Relaxed structures: I4/mmm MoSi2(101) on C2/m Hf2Te(100)

11 cells of MoSi2(101) on 4 of Hf2Te(100), with [1-2-1] along [011]; the film is strained by +1.2% and −0.3% in the plane and −0.1% along its normal. The learned potential PET-MAD placed the film on the substrate, for up to three pairs of terminations. DFT then relaxed up to 6 Å on each side of the interface, with the rest of the substrate held and the rest of the film rigid, and the same atoms of each slab alone.

The interface (64 Hf, 44 Mo, 88 Si and 32 Te atoms), relaxed in r2SCAN+rVV10:
228
Lattice="3.7347 10.0355 0 -14.9388 0 0 0 0 38.4" pbc="T T F"
Te -13.072 2.019 6.621
Te -9.337 2.019 6.621
Te -5.603 2.019 6.621
Te -1.868 2.019 6.621
Hf -11.207 4.261 6.748
Hf -7.472 4.261 6.748
Hf -3.737 4.261 6.748
Hf -0.003 4.261 6.748
Hf -9.338 6.556 6.985
Hf -5.603 6.556 6.985
Hf -1.869 6.556 6.985
Hf 1.866 6.556 6.985
Te -11.206 8.783 7.383
Te -7.472 8.783 7.383
Te -3.737 8.783 7.383
Te -0.002 8.783 7.383
Hf -11.204 1.325 8.722
Hf -7.47 1.325 8.722
Hf -3.735 1.325 8.722
Hf 0 1.325 8.722
Hf -13.072 3.905 9.117
Hf -9.337 3.905 9.117
Hf -5.602 3.905 9.117
Hf -1.868 3.905 9.117
Hf -11.204 6.231 9.258
Hf -7.469 6.231 9.258
Hf -3.735 6.231 9.258
Hf 0 6.231 9.258
Hf -9.338 8.796 9.619
Hf -5.603 8.796 9.619
Hf -1.868 8.796 9.619
Hf 1.866 8.796 9.619
Te -13.072 1.369 10.959
Te -9.337 1.369 10.959
Te -5.602 1.369 10.959
Te -1.867 1.369 10.959
Hf -11.204 3.506 11.614
Hf -7.469 3.506 11.614
Hf -3.735 3.506 11.614
Hf 0 3.506 11.614
Hf -9.337 5.855 11.639
Hf -5.602 5.855 11.639
Hf -1.867 5.855 11.639
Hf 1.867 5.855 11.639
Te -11.204 8.115 11.723
Te -7.469 8.115 11.723
Te -3.735 8.115 11.723
Te 0 8.115 11.723
Te -11.204 2.033 14.221
Te -7.469 2.033 14.221
Te -3.735 2.033 14.221
Te 0 2.033 14.221
Hf -13.072 4.293 14.305
Hf -9.337 4.293 14.305
Hf -5.602 4.293 14.305
Hf -1.867 4.293 14.305
Hf -11.204 6.642 14.329
Hf -7.469 6.642 14.329
Hf -3.735 6.642 14.329
Hf 0 6.642 14.329
Te -9.362 8.809 14.879
Te -5.596 8.805 14.915
Te -1.852 8.786 14.94
Te 1.837 8.789 14.919
Hf -9.374 1.339 16.287
Hf -5.597 1.314 16.276
Hf -1.872 1.326 16.263
Hf -13.073 1.353 16.291
Hf -7.481 3.898 16.738
Hf -9.364 6.238 16.731
Hf -11.233 3.892 16.808
Hf -3.716 3.873 16.779
Hf -0.025 3.899 16.817
Hf -5.576 6.245 16.757
Hf -1.874 6.25 16.838
Hf 1.846 6.225 16.827
Hf -7.521 8.839 17.049
Hf -11.234 8.812 17.078
Hf -3.718 8.825 17.107
Hf 0.012 8.741 17.174
Te -0.03 1.324 18.426
Te -11.224 1.325 18.511
Te -7.457 1.323 18.454
Te -3.737 1.255 18.457
Hf -7.451 5.889 19.144
Te -9.344 8.172 19.11
Te -5.658 8.211 19.076
Hf -5.569 3.396 19.186
Te 1.932 8.088 19.237
Te -1.92 8.161 19.235
Hf -1.99 3.315 19.334
Hf -13.171 3.402 19.404
Hf -9.253 3.35 19.409
Hf -11.145 5.836 19.391
Hf -3.844 5.927 19.402
Hf -0.152 5.882 19.536
Si -5.193 1.275 21.276
Si -0.662 2.071 21.339
Si -11.26 3.083 21.319
Si -7.057 4.023 21.269
Si -9.558 0.355 21.359
Si -2.319 4.955 21.352
Si 2.008 5.593 21.356
Si -10.213 9.499 21.443
Si -8.549 6.646 21.491
Si -4.182 7.698 21.48
Si 0.269 8.62 21.552
Mo -4.509 3.582 22.115
Mo -2.811 0.853 22.23
Mo -0.064 4.401 22.187
Mo -6.182 6.252 22.227
Mo -1.765 7.236 22.163
Mo 2.629 8.073 22.15
Mo -13.32 1.72 22.252
Mo -8.963 2.624 22.297
Mo -10.568 5.345 22.287
Mo -7.894 9.018 22.297
Mo -3.494 9.961 22.314
Si -6.574 2.271 23.149
Si -2.152 3.157 23.142
Si -0.479 0.416 23.193
Si -10.979 1.322 23.192
Si -12.642 4.029 23.234
Si -8.238 4.927 23.249
Si -3.846 5.866 23.177
Si 0.583 6.735 23.157
Si -9.969 7.701 23.192
Si -5.572 8.642 23.216
Si -1.18 9.615 23.211
Si -4.178 1.874 24.108
Si 0.24 2.744 24.143
Si -5.863 4.583 24.13
Si -1.449 5.503 24.122
Si -11.986 6.406 24.142
Si -3.165 8.243 24.144
Si 1.251 9.141 24.123
Si -13.007 0.014 24.157
Si -8.603 0.931 24.168
Si -10.288 3.657 24.197
Si -7.574 7.326 24.161
Mo -1.823 1.444 25.142
Mo -3.505 4.189 25.118
Mo 0.898 5.097 25.141
Mo -0.797 7.827 25.122
Mo -11.338 8.736 25.137
Mo -6.225 0.549 25.159
Mo -12.347 2.352 25.173
Mo -7.911 3.273 25.17
Mo -9.622 6.008 25.167
Mo -5.203 6.917 25.15
Mo -6.914 9.654 25.177
Si -3.866 0.14 26.126
Si -14.395 1.046 26.135
Si -9.974 1.955 26.143
Si -5.552 2.874 26.127
Si -1.147 3.78 26.125
Si -11.674 4.7 26.143
Si -7.249 5.61 26.137
Si -2.84 6.523 26.128
Si 1.565 7.433 26.128
Si -8.961 8.346 26.143
Si -4.543 9.258 26.143
Si -12 0.667 27.108
Si -7.586 1.579 27.108
Si -3.173 2.492 27.108
Si 1.241 3.404 27.108
Si -9.284 4.316 27.108
Si -4.87 5.229 27.108
Si -0.457 6.141 27.108
Si -10.982 7.053 27.108
Si -6.568 7.966 27.108
Si -2.154 8.878 27.108
Si 2.26 9.79 27.108
Mo -9.632 0.273 28.077
Mo -5.218 1.185 28.077
Mo -0.804 2.097 28.077
Mo -11.33 3.009 28.077
Mo -6.916 3.922 28.077
Mo -2.502 4.834 28.077
Mo 1.912 5.747 28.077
Mo -8.613 6.659 28.077
Mo -4.2 7.571 28.077
Mo 0.214 8.483 28.077
Mo -10.311 9.396 28.077
Si -2.858 0.779 29.098
Si -13.383 1.692 29.098
Si -8.969 2.604 29.098
Si -4.556 3.516 29.098
Si -0.142 4.429 29.098
Si -10.667 5.341 29.098
Si -6.253 6.253 29.098
Si -1.839 7.166 29.098
Si 2.574 8.078 29.098
Si -7.951 8.99 29.098
Si -3.537 9.903 29.098
Si -0.476 0.399 30.066
Si -11.001 1.311 30.066
Si -6.587 2.223 30.066
Si -2.174 3.136 30.066
Si -12.699 4.048 30.066
Si -8.285 4.96 30.066
Si -3.871 5.873 30.066
Si 0.542 6.785 30.066
Si -9.983 7.697 30.066
Si -5.569 8.61 30.066
Si -1.155 9.522 30.066
Mo -8.664 0.891 30.971
Mo -4.25 1.804 30.971
Mo 0.164 2.716 30.971
Mo -10.361 3.628 30.971
Mo -5.948 4.541 30.971
Mo -1.534 5.453 30.971
Mo -12.059 6.365 30.971
Mo -7.645 7.278 30.971
Mo -3.231 8.19 30.971
Mo 1.182 9.102 30.971
Mo -9.343 10.015 30.971
Si -6.308 0.482 31.845
Si -1.894 1.394 31.845
Si -12.419 2.307 31.845
Si -8.006 3.219 31.845
Si -3.592 4.131 31.845
Si 0.822 5.043 31.845
Si -9.703 5.956 31.845
Si -5.29 6.868 31.845
Si -0.876 7.78 31.845
Si -11.401 8.693 31.845
Si -6.987 9.605 31.845

The strained slab of I4/mmm MoSi2(101) alone (44 Mo and 88 Si atoms), relaxed in r2SCAN+rVV10:
132
Lattice="3.7347 10.0355 0 -14.9388 0 0 0 0 24" pbc="T T F"
Si -9.559 0.379 6.758
Si -5.145 1.291 6.758
Si -0.732 2.204 6.758
Si -11.257 3.116 6.758
Si -6.843 4.028 6.758
Si -2.429 4.941 6.758
Si 1.984 5.853 6.758
Si -8.541 6.765 6.758
Si -4.127 7.678 6.758
Si 0.287 8.59 6.758
Si -10.238 9.502 6.758
Mo -2.805 0.873 7.644
Mo -13.331 1.785 7.644
Mo -8.917 2.697 7.644
Mo -4.503 3.61 7.644
Mo -0.089 4.522 7.644
Mo -10.614 5.434 7.644
Mo -6.2 6.347 7.644
Mo -1.787 7.259 7.644
Mo 2.627 8.171 7.644
Mo -7.898 9.084 7.644
Mo -3.485 9.996 7.644
Si -0.47 0.453 8.547
Si -10.995 1.365 8.547
Si -6.581 2.278 8.547
Si -2.167 3.19 8.547
Si -12.692 4.102 8.547
Si -8.279 5.015 8.547
Si -3.865 5.927 8.547
Si 0.549 6.839 8.547
Si -9.976 7.752 8.547
Si -5.562 8.664 8.547
Si -1.149 9.576 8.547
Si -13.025 0.069 9.516
Si -8.611 0.981 9.516
Si -4.197 1.894 9.516
Si 0.216 2.806 9.516
Si -10.309 3.718 9.516
Si -5.895 4.631 9.516
Si -1.481 5.543 9.516
Si -12.006 6.455 9.516
Si -7.593 7.367 9.516
Si -3.179 8.28 9.516
Si 1.235 9.192 9.516
Mo -6.239 0.584 10.538
Mo -1.826 1.496 10.538
Mo -12.351 2.409 10.538
Mo -7.937 3.321 10.538
Mo -3.523 4.233 10.538
Mo 0.891 5.146 10.538
Mo -9.635 6.058 10.538
Mo -5.221 6.97 10.538
Mo -0.807 7.883 10.538
Mo -11.332 8.795 10.538
Mo -6.918 9.707 10.538
Si -3.873 0.186 11.505
Si -14.398 1.098 11.505
Si -9.984 2.011 11.505
Si -5.571 2.923 11.505
Si -1.157 3.835 11.505
Si -11.682 4.748 11.505
Si -7.268 5.66 11.505
Si -2.854 6.572 11.505
Si 1.559 7.485 11.505
Si -8.966 8.397 11.505
Si -4.552 9.309 11.505
Si -12.015 0.715 12.482
Si -7.601 1.627 12.482
Si -3.187 2.539 12.482
Si 1.226 3.452 12.482
Si -9.299 4.364 12.482
Si -4.885 5.276 12.482
Si -0.471 6.189 12.482
Si -10.996 7.101 12.482
Si -6.583 8.014 12.482
Si -2.169 8.926 12.482
Si 2.245 9.838 12.482
Mo -9.647 0.32 13.45
Mo -5.233 1.233 13.45
Mo -0.819 2.145 13.45
Mo -11.344 3.057 13.45
Mo -6.93 3.969 13.45
Mo -2.517 4.882 13.45
Mo 1.897 5.794 13.45
Mo -8.628 6.707 13.45
Mo -4.214 7.619 13.45
Mo 0.2 8.531 13.45
Mo -10.326 9.444 13.45
Si -2.873 0.827 14.472
Si -13.398 1.739 14.472
Si -8.984 2.652 14.472
Si -4.57 3.564 14.472
Si -0.156 4.476 14.472
Si -10.681 5.389 14.472
Si -6.268 6.301 14.472
Si -1.854 7.213 14.472
Si 2.56 8.126 14.472
Si -7.965 9.038 14.472
Si -3.552 9.95 14.472
Si -0.491 0.446 15.44
Si -11.016 1.359 15.44
Si -6.602 2.271 15.44
Si -2.188 3.183 15.44
Si -12.713 4.096 15.44
Si -8.3 5.008 15.44
Si -3.886 5.92 15.44
Si 0.528 6.833 15.44
Si -9.997 7.745 15.44
Si -5.584 8.657 15.44
Si -1.17 9.57 15.44
Mo -13.092 0.027 16.345
Mo -8.678 0.939 16.345
Mo -4.265 1.851 16.345
Mo 0.149 2.764 16.345
Mo -10.376 3.676 16.345
Mo -5.962 4.588 16.345
Mo -1.548 5.501 16.345
Mo -12.074 6.413 16.345
Mo -7.66 7.325 16.345
Mo -3.246 8.238 16.345
Mo 1.168 9.15 16.345
Si -6.323 0.53 17.219
Si -1.909 1.442 17.219
Si -12.434 2.354 17.219
Si -8.02 3.267 17.219
Si -3.607 4.179 17.219
Si 0.807 5.091 17.219
Si -9.718 6.004 17.219
Si -5.304 6.916 17.219
Si -0.891 7.828 17.219
Si -11.416 8.74 17.219
Si -7.002 9.653 17.219
